Relaxed structures: amorphous As28Si6Se45S21

A learned potential made each cell by melting and quenching, and DFT then relaxed it at 0 K.

A cell of the glass, with its volume free (28 As, 21 S, 45 Se and 6 Si atoms), relaxed in r2SCAN+rVV10:
100
Lattice="14.2556 0 0 0 14.2556 0 0 0 14.2556" pbc="T T T"
As 6.913 0.294 0.182
Se 1.745 1.882 0.225
S 13.846 13.367 0.263
S 12.242 10.326 0.51
S 10.325 1.763 0.741
As 10.574 8.8 0.823
S 7.238 12.366 0.823
Se 2.394 5.252 1.021
S 6.903 6.532 1.002
Se 9.591 3.828 1.12
Se 13.761 7.185 1.065
S 4.37 8.469 1.527
As 9.378 12.278 1.524
Se 2.052 11.171 1.649
Si 0.863 13.104 1.95
Se 2.377 0.598 2.14
Se 9.012 10.005 2.238
Se 6.526 1.308 2.367
Se 13.271 2.444 2.425
As 0.416 5.427 2.416
As 11.257 1.045 2.702
Si 5.75 7.278 2.662
As 10.842 4.303 3.156
S 13.565 12.85 3.402
Se 12.505 9.027 3.471
As 3.214 10.866 3.73
Se 9.181 13.264 3.748
As 6.761 13.581 3.708
Se 9.007 5.739 3.794
S 4.935 5.747 3.884
S 10.236 2.357 4.201
S 1.218 6.619 4.243
Se 6.862 8.513 4.199
Se 3.581 13.21 4.311
Se 11.138 10.573 4.501
S 1.709 3.18 4.575
As 13.866 2.281 4.755
S 12.234 7.176 4.79
Se 1.44 10.317 5.276
Si 0.012 12.087 5.271
Si 0.913 4.944 5.516
Se 10.211 6.978 5.465
As 5.979 6.766 5.65
Se 7.009 0.598 5.789
As 4.837 1.694 5.758
S 13.158 4.265 5.755
Se 12.451 11.312 6.388
S 0.758 13.712 6.426
As 2.888 12.981 6.642
Se 4.185 8.088 6.682
Se 8.818 11 6.856
Se 5.347 10.093 7.1
Se 5.404 3.565 7.283
S 3.65 0.719 7.426
Se 7.718 3.736 7.4
Se 1.905 5.658 7.422
Se 9.825 14.229 7.61
As 7.547 9.169 7.733
Se 14.224 2.348 8.226
Se 6.19 13.154 8.248
As 8.49 12.513 8.681
Se 10.747 3.432 8.835
S 9.166 6.544 8.863
Se 2.433 10.045 9.014
As 0.802 4.392 9.226
Se 12.683 6.667 9.186
Se 11.384 0.182 9.392
As 8.531 2.609 9.448
Se 5.911 6.93 9.551
S 14.029 12.203 9.618
Si 10.786 5.524 9.786
As 1.312 1.213 9.879
S 8.115 9.574 9.896
As 11.76 12.114 9.858
As 0.284 10.024 9.991
Se 2.705 3.179 10.145
As 3.108 12.139 10.147
Se 5.482 12.038 10.339
Se 5.825 1.28 10.644
As 8.044 7.41 10.636
As 4.549 8.159 11.13
As 5.874 3.62 11.22
S 8.141 3.972 11.246
As 12.953 6.998 11.592
Se 13.924 1.376 11.685
Se 11.048 5.519 12.042
Se 0.667 5.68 12.038
S 11.443 12.496 12.073
Se 0.859 10.195 12.368
Se 2.993 11.241 12.392
As 4.183 1.239 12.525
As 11.876 10.326 12.524
Se 4.23 6.286 12.732
Se 6.182 9.147 12.663
Se 9.672 9.421 12.894
As 1.105 0.033 13.068
Se 5.304 3.109 13.564
S 4.857 13.798 13.835
As 1.534 7.054 13.919
Si 5.437 7.608 14.147

A cell of the glass, with its volume free (28 As, 21 S, 45 Se and 6 Si atoms), relaxed in r2SCAN+rVV10:
100
Lattice="14.2791 0 0 0 14.2791 0 0 0 14.2791" pbc="T T T"
As 10.928 2.645 0.104
As 2.886 12.627 0.243
As 7.647 9.936 0.445
As 9.972 7.662 0.72
Se 3.13 0.721 0.778
S 7.711 7.734 0.821
Se 5.25 10.106 0.834
Se 6.015 4.485 0.908
Se 14.236 10.978 0.993
Se 10.689 13.493 1.099
As 8.351 13.133 1.44
As 2.74 6.037 1.506
Se 13.549 7 1.793
S 5.017 6.11 2.009
S 7.916 0.969 2.093
Se 10.135 5.687 2.127
S 10.572 9.003 2.476
S 14.206 14.231 2.476
Si 1.879 0.764 2.678
S 5.562 11.022 2.817
As 0.457 12.091 3.129
Se 0.613 8.284 3.214
As 11.635 7.161 3.323
Se 1.814 2.924 3.428
As 6.243 0.224 3.475
As 11.347 2.313 3.76
Se 5.504 2.462 3.964
As 6.269 9.217 4.032
Se 9.161 3.136 4.337
S 12.873 11.717 4.317
S 2.928 14.122 4.334
Si 3.408 1.889 4.715
Se 4.111 8.356 4.699
Se 12.392 4.283 4.815
Se 1.063 6.545 4.796
As 8.211 11.998 4.821
Se 6.668 5.837 5.292
Se 2.872 10.231 5.349
S 11.438 0.868 5.509
Se 7.418 14.145 5.551
As 13.683 0.677 5.652
S 4.597 5.128 5.732
Se 6.637 10.582 5.967
As 10.412 4.121 6.198
Se 9.687 6.428 6.177
Se 13.714 12.531 6.186
S 9.979 12.149 6.254
Se 10.518 10.037 6.539
S 3.234 2.301 6.787
As 5.278 3.338 6.94
As 0.76 7.561 6.927
S 12.738 7.49 7.173
As 7.778 5.655 7.445
Se 1.015 5.296 7.708
As 2.761 10.293 7.827
Se 13.786 1.486 7.917
Se 3.993 8.285 8.121
As 12.881 5.445 8.162
Se 4.279 12.161 8.414
As 9.232 10.229 8.579
As 1.283 0.02 8.694
Se 7.188 7.642 8.698
Se 4.849 4.549 9.027
Se 9.384 8.012 9.522
S 2.714 1.374 9.838
Se 7.52 1.717 9.766
S 10.814 11.356 9.783
Se 5.883 11.338 9.87
S 0.017 9.365 10.009
Se 10.957 2.805 10.057
As 12.263 8.372 10.135
S 12.731 6.15 10.323
Si 6.304 3.517 10.449
As 3.947 8.157 10.577
Se 9.528 12.961 10.604
Se 0.201 3.36 10.825
Se 2.224 6.507 10.77
Se 0.145 13.749 10.75
S 7.907 4.829 11.02
S 2.819 10.093 11.017
Si 8.963 2.939 11.124
As 1.372 1.339 11.661
Si 12.463 3.043 11.807
As 4.712 10.937 11.963
Se 5.118 2.739 12.252
As 0.199 9.399 12.279
Se 8.159 9.861 12.338
Se 3.886 13.144 12.393
Se 12.153 8.657 12.529
Si 9.043 11.966 12.606
As 1.055 7.063 12.787
Se 12.455 1.205 13.145
As 4.778 4.928 13.17
Se 8.822 2.202 13.275
Se 11.757 4.634 13.278
S 7.594 13.207 13.525
S 0.689 12.545 13.919
Se 10.887 11.599 13.961
Se 2.683 4.281 14.213
Se 2.8 7.924 14.195

A cell of the glass, with its volume free (28 As, 21 S, 45 Se and 6 Si atoms), relaxed in r2SCAN+rVV10:
100
Lattice="14.1057 0 0 0 14.1057 0 0 0 14.1057" pbc="T T T"
Si 7.667 8.753 0.143
S 7.653 10.874 0.228
Se 0.728 4.512 0.405
As 0.581 6.95 0.604
Se 2.96 7.318 0.613
Se 2.525 13.273 0.755
As 4.478 0.521 0.872
As 9.716 2.335 0.977
Se 9.223 0.011 1.304
As 8.882 6.138 1.344
Se 4.163 2.929 1.392
S 6.291 3.36 1.484
Se 12.085 2.14 1.622
S 1.163 10.137 1.557
Se 4.638 10.225 1.999
Se 13.158 4.189 2.12
Se 7.207 7.701 2.118
Si 11.55 11.02 2.083
As 2.706 8.735 2.53
Se 12.232 8.889 2.494
Si 3.549 12.131 2.506
Se 13.164 12.557 2.747
Se 5.313 13.579 2.888
S 10.293 6.165 3.079
Se 9.21 3.109 3.235
S 9.749 11.37 3.193
As 10.17 13.588 3.494
As 6.848 2.748 3.62
As 0.455 10.748 3.604
Se 0.693 6.515 3.659
Se 2.711 5.295 3.91
As 10.403 8.23 3.977
S 2.316 12.002 4.232
Se 0.42 1.466 4.287
Se 6.297 4.885 4.646
Se 8.332 0.067 4.973
Se 5.15 7.999 4.957
As 12.251 1.593 5.091
S 3.59 2.024 5.069
Se 12.356 3.976 5.446
Si 3.382 6.673 5.612
S 11.864 7.491 5.551
S 5.868 11.207 5.801
Se 1.62 8.102 5.934
As 3.946 14.07 6.002
As 1.617 2.371 6.155
Se 10.122 4.269 6.236
S 12.022 11.284 6.212
Se 8.375 7.284 6.319
As 13.73 12.9 6.544
Si 4.964 9.466 6.695
As 5.581 4.042 6.801
Se 8.931 12.798 6.808
As 10.521 6.519 7.12
S 12.588 0.673 7.191
Se 5.879 0.472 7.329
S 3.883 5.514 7.343
Se 2.044 0.349 7.527
Se 2.861 9.549 7.53
As 6.733 12.304 7.616
As 8.179 9.118 7.931
S 7.385 4.741 8.056
Si 12.274 10.896 8.263
S 5.986 8.773 8.436
S 14.025 12.054 8.641
Se 12.444 8.699 8.871
Se 7.52 2.88 9.31
Se 12.872 4.196 9.273
Se 3.353 2.724 9.493
Se 1.313 6.744 9.482
S 11.13 2.873 9.593
Se 10.487 11.449 9.599
Se 8.86 8.01 9.948
As 3.525 6.776 10.459
As 2.374 0.826 10.623
As 10.148 4.651 10.618
As 10.816 9.266 10.606
S 4.02 13.257 10.555
As 12.588 0.619 10.794
Se 6.806 11.076 10.823
As 0.913 8.694 10.897
Se 7.662 13.232 10.998
As 5.63 0.537 11.168
Se 8.06 3.668 11.447
S 3.127 8.715 11.498
As 4.359 3.389 11.635
As 13.581 4.468 11.628
Se 13.741 12.889 11.975
Se 13.972 2.119 12.094
Se 10.649 0.396 12.24
Se 3.079 5.282 12.368
S 3.075 1.793 12.632
Se 11.388 4.672 12.676
S 13.887 7.885 12.662
S 6.075 8.44 12.862
As 5.787 10.705 13.038
Se 6.288 14.03 13.421
Se 9.66 7.78 13.775
As 12.177 13.356 13.752
Se 11.368 11.088 13.92

A cell of the glass, with its volume free (28 As, 21 S, 45 Se and 6 Si atoms), relaxed in r2SCAN+rVV10:
100
Lattice="14.1533 0 0 0 14.1533 0 0 0 14.1533" pbc="T T T"
Se 9.634 4.562 0.006
Se 2.516 13.051 -0.001
S 7.179 10.142 0.335
Se 8.294 13.785 0.401
Si 1.962 10.897 0.513
Se 3.81 9.616 0.827
As 11.773 9.779 0.783
Se 0.763 7.739 1.344
As 1.944 5.611 1.483
As 5.543 6.262 1.491
Se 10.197 8.159 1.717
As 6.449 0.273 1.784
Se 10.862 11.743 1.845
Se 0.133 0.901 1.927
Se 3.405 2.616 1.975
As 11.768 6.345 1.996
Si 1.502 13.241 2.062
Se 6.623 4.215 2.304
S 0.753 11.255 2.255
As 7.541 10.696 2.526
Se 11.191 3.099 2.764
S 0.432 4.593 2.854
Se 5.835 12.363 2.92
Se 3.617 6.439 2.995
S 10.353 5.023 3.222
As 1.786 1.707 3.547
Se 6.012 9.053 3.47
Se 7.725 1.326 3.559
As 4.825 3.57 3.73
S 2.679 13.753 3.743
S 12.662 7.319 3.885
Se 11.073 10.81 4.008
S 10.807 0.209 4.072
Se 14.148 5.82 4.621
S 5.877 1.731 4.671
As 12.61 1.276 4.933
Se 2.296 9.562 5.203
Se 8.065 6.61 5.295
As 11.067 12.655 5.566
As 6.979 8.821 5.673
Se 13.367 13.321 5.918
Se 10.255 8.217 6.262
S 5.257 11.36 6.323
As 10.852 4.174 6.375
Se 3.313 2.408 6.623
S 5.147 7.861 6.556
Se 2.738 4.642 6.748
Si 3.968 9.662 6.668
Se 12.126 9.744 6.811
Se 8.593 3.432 6.912
S 1.506 1.112 7.137
Se 11.773 2.086 7.097
As 7.265 5.398 7.235
As 1.01 9.535 7.503
Se 7.809 13.229 7.568
Se 2.536 13.401 7.599
Se 0.524 7.148 7.753
Si 10.295 7.01 8.224
S 11.525 5.274 8.252
As 5.956 11.938 8.438
S 3.036 9.78 8.593
Se 3.72 5.513 8.739
S 8.294 6.617 8.852
Se 7.211 9.959 8.95
Si 11.964 9.887 9.083
As 7.996 0.844 9.205
Se 5.8 1.83 9.182
As 1.884 6.81 9.689
Se 10.704 11.668 9.804
S 13.964 13.392 9.806
S 10.985 8.135 9.884
Se 14.046 10.141 9.873
As 2.054 13.144 10.018
Se 13.563 1.395 10.213
As 11.269 0.762 10.593
Se 0.965 4.814 10.66
As 4.878 0.312 10.833
Se 2.611 1.17 10.821
Se 4.99 7.593 11.003
S 7.827 13.682 11.09
Se 10.659 2.992 11.204
As 6.656 9.395 11.228
Se 7.055 4.351 11.38
As 13 5.475 11.616
Se 5.118 11.132 11.712
As 12.062 11.687 11.809
As 9.005 5.611 12.089
Si 6.015 6.114 12.396
S 13.253 7.574 12.382
As 7.745 1.15 12.707
Se 11.334 13.848 12.746
Se 10.507 10.202 12.937
Se 5.317 1.336 12.954
S 0.841 10.178 13.006
As 1.214 7.929 13.135
S 7.706 7.032 13.339
Se 13.426 4.009 13.49
As 11.271 2.904 13.576
S 4.506 5.448 13.768
As 5.311 11.357 14.15

A cell of the glass, with its volume free (28 As, 21 S, 45 Se and 6 Si atoms), relaxed in r2SCAN+rVV10:
100
Lattice="14.1735 0 0 0 14.1735 0 0 0 14.1735" pbc="T T T"
S 6.937 3.548 0.062
As 13.703 1.507 0.188
As 13.984 12.299 0.333
Se 11.451 2.275 0.506
Si 8.718 6.966 0.5
As 5.725 5.382 0.855
Se 7.281 13.727 0.908
As 3.199 10.164 1.137
S 5.433 10.744 1.057
Se 0.075 10.032 1.237
Se 10.338 8.294 1.347
As 5.081 12.907 1.319
Se 10.764 0.472 1.846
S 7.398 6.325 2.052
Se 3.438 7.936 2.085
Se 12.759 5.412 2.299
S 10.329 11.554 2.393
As 2.788 2.33 2.545
As 8.864 9.879 2.498
S 5.068 2.507 2.596
Se 14.142 1.551 2.682
Se 2.119 4.671 2.754
Se 2.472 11.669 3.025
As 10.082 3.806 3.331
Se 13.662 12.28 3.449
As 12.161 0.705 3.833
S 8.008 2.903 3.826
As 14.144 4.113 3.835
Se 4.259 12.983 3.761
As 11.928 10.855 3.937
As 11.953 6.842 4.124
As 4.4 8.572 4.19
Se 9.877 5.741 4.747
S 11.381 2.693 4.797
As 4.885 2.905 4.84
Se 5.399 6.432 4.849
Se 9.217 9.026 4.781
Se 2.7 1.808 4.904
S 7.544 12.23 5.25
Se 13.632 5.93 5.605
Se 2.544 8.177 5.729
Se 5.991 1 5.765
As 8.267 1.86 5.803
Se 11.085 12.213 5.808
Si 9.183 11 5.914
Se 4.006 12.095 6.09
Si 3.873 6.524 6.531
Se 12.813 9.037 6.597
Si 6.127 11.605 6.715
S 6.027 9.475 6.933
Se 0.129 14.055 6.852
S 2.946 4.64 7.065
Se 7.88 3.701 7.325
As 11.883 4.678 7.821
Se 13.862 3.183 7.922
Se 0.658 12.024 7.938
Se 8.77 7.094 8.037
As 14.163 7.563 7.954
S 9.096 10.642 8.01
Si 7.667 9.045 8.215
As 12.889 1.049 8.448
As 12.811 10.709 8.356
S 4.694 6.969 8.467
Se 6.425 12.655 8.743
As 4.013 12.571 8.939
Se 9.141 2.635 9.022
Si 3.599 5.241 9.013
S 12.59 6.382 9.142
Se 3.37 0.681 9.345
As 5.575 1.664 9.551
S 10.605 4.117 9.716
Se 0.086 9.315 9.694
S 7.032 8.917 10.241
S 14.078 0.478 10.296
S 2.067 5.896 10.326
Se 4.785 3.826 10.398
Se 10.702 12.833 10.396
As 8.767 7.453 10.489
As 1.45 3.806 11.021
Se 10.606 9.049 10.977
As 9.205 10.988 11.021
Se 4.292 11.556 11.134
Se 8.085 0.315 11.552
As 1.979 11.288 11.631
S 6.053 1.228 11.747
Se 12.581 1.253 11.708
Se 13.548 4.591 11.998
Se 2.355 9.042 12.504
S 12.995 11.761 12.523
Se 8.179 4.216 12.594
As 11.439 13.393 12.585
As 7.262 12.616 12.91
Se 5.704 6.844 13.091
Se 2.516 3.662 13.238
S 9.128 11.396 13.261
S 7.488 8.149 13.379
Se 0.218 8.689 13.415
Se 2.086 12.69 13.614
Se 9.986 5.361 13.673
As 0.303 3.978 14.153

A cell of the glass, with its volume free (28 As, 21 S, 45 Se and 6 Si atoms), relaxed in r2SCAN+rVV10:
100
Lattice="14.2927 0 0 0 14.2927 0 0 0 14.2927" pbc="T T T"
S 5.356 7.73 0.114
S 3.508 0.898 0.18
Se 11.267 9.271 0.404
As 9.37 10.726 0.414
S 1.105 4.891 0.464
Se 7.171 1.49 0.642
As 13.548 3.569 0.647
Si 6.155 9.671 0.556
As 3.249 11.86 0.677
As 2.137 8.765 1.237
S 14.263 8.017 1.443
Se 0.197 1.5 1.594
As 8.004 5.044 1.624
Se 4.481 5.215 1.66
S 7.948 9.5 1.683
S 1.441 10.881 1.669
S 9.64 6.599 1.943
Se 3.263 13.906 1.972
Si 0.402 6.022 2.129
Se 4.945 10.823 2.08
Se 8.429 0.292 2.196
As 10.014 2.078 2.669
Se 12.946 4.696 2.727
Se 3.659 3.349 2.752
Se 6.271 6.176 2.88
Se 8.557 3.742 3.578
As 12.786 10.33 3.673
Se 1.813 6.445 3.865
Se 12.061 8.072 4.081
Se 10.583 11.212 4.347
As 2.175 4.175 4.498
Se 0.007 1.317 4.732
Se 10.836 1.263 4.759
Se 5.189 1.512 5.045
S 8.504 8.222 5.239
S 13.377 13.622 5.156
Si 10.426 9.153 5.257
Se 5.705 3.776 5.457
Se 4.192 9.153 5.581
As 0.945 12.43 5.609
Se 14.043 10.344 5.757
Se 4.247 12.89 5.824
As 8.86 0.511 5.938
As 5.706 10.911 5.973
Se 3.758 4.702 6.308
Se 13.482 4.605 6.456
S 9.957 5.497 6.606
As 5.801 0.108 6.93
As 13.515 2.211 6.874
Si 9.255 7.456 7.113
Se 8.215 2.491 7.201
Se 1.55 2.078 7.371
Se 10.895 8.985 7.508
As 2.827 9.399 7.607
Se 10.181 13.603 7.557
S 1.974 7.294 7.846
As 11.778 5.348 8.004
Se 1.389 12.726 7.99
S 0.021 7.844 8.154
As 7.127 5.28 8.393
As 5.59 11.3 8.47
Se 4.527 1.107 8.722
S 7.815 7.463 8.668
Se 7.931 10.867 8.89
As 13.511 12.581 9.003
S 11.545 3.316 9.054
As 8.324 13.244 9.097
Se 4.61 9.259 9.224
As 9.483 2.434 9.266
S 1.562 2.989 9.375
S 5.087 5.451 9.366
Se 13.31 0.423 10.102
As 6.283 1.486 10.346
Se 8.355 4.328 10.264
As 0.051 7.7 10.441
As 1.33 1.079 10.555
Se 13.738 5.349 10.708
S 0.139 11.239 10.652
S 12.182 8.314 10.795
Se 9.846 13.383 10.957
As 11.486 6.155 11.088
As 5.501 5.008 11.543
Se 6.063 13.663 11.521
Se 4.826 2.689 11.859
Se 12.916 10.88 12.156
Se 3.349 5.816 12.318
Se 1.023 2.572 12.434
As 8.561 10.035 12.437
As 4.164 8.101 12.5
Se 8.648 7.622 12.579
As 8.17 13.632 12.713
S 6.412 10.621 12.944
S 8.487 1.546 13.142
Se 1.042 13.245 13.156
S 2.272 9.108 13.252
Se 11.557 5.719 13.485
Se 11.507 14.287 13.692
Si 1.409 1.018 14.047
Se 13.069 12.719 13.99
Si 10.152 7.298 14.287
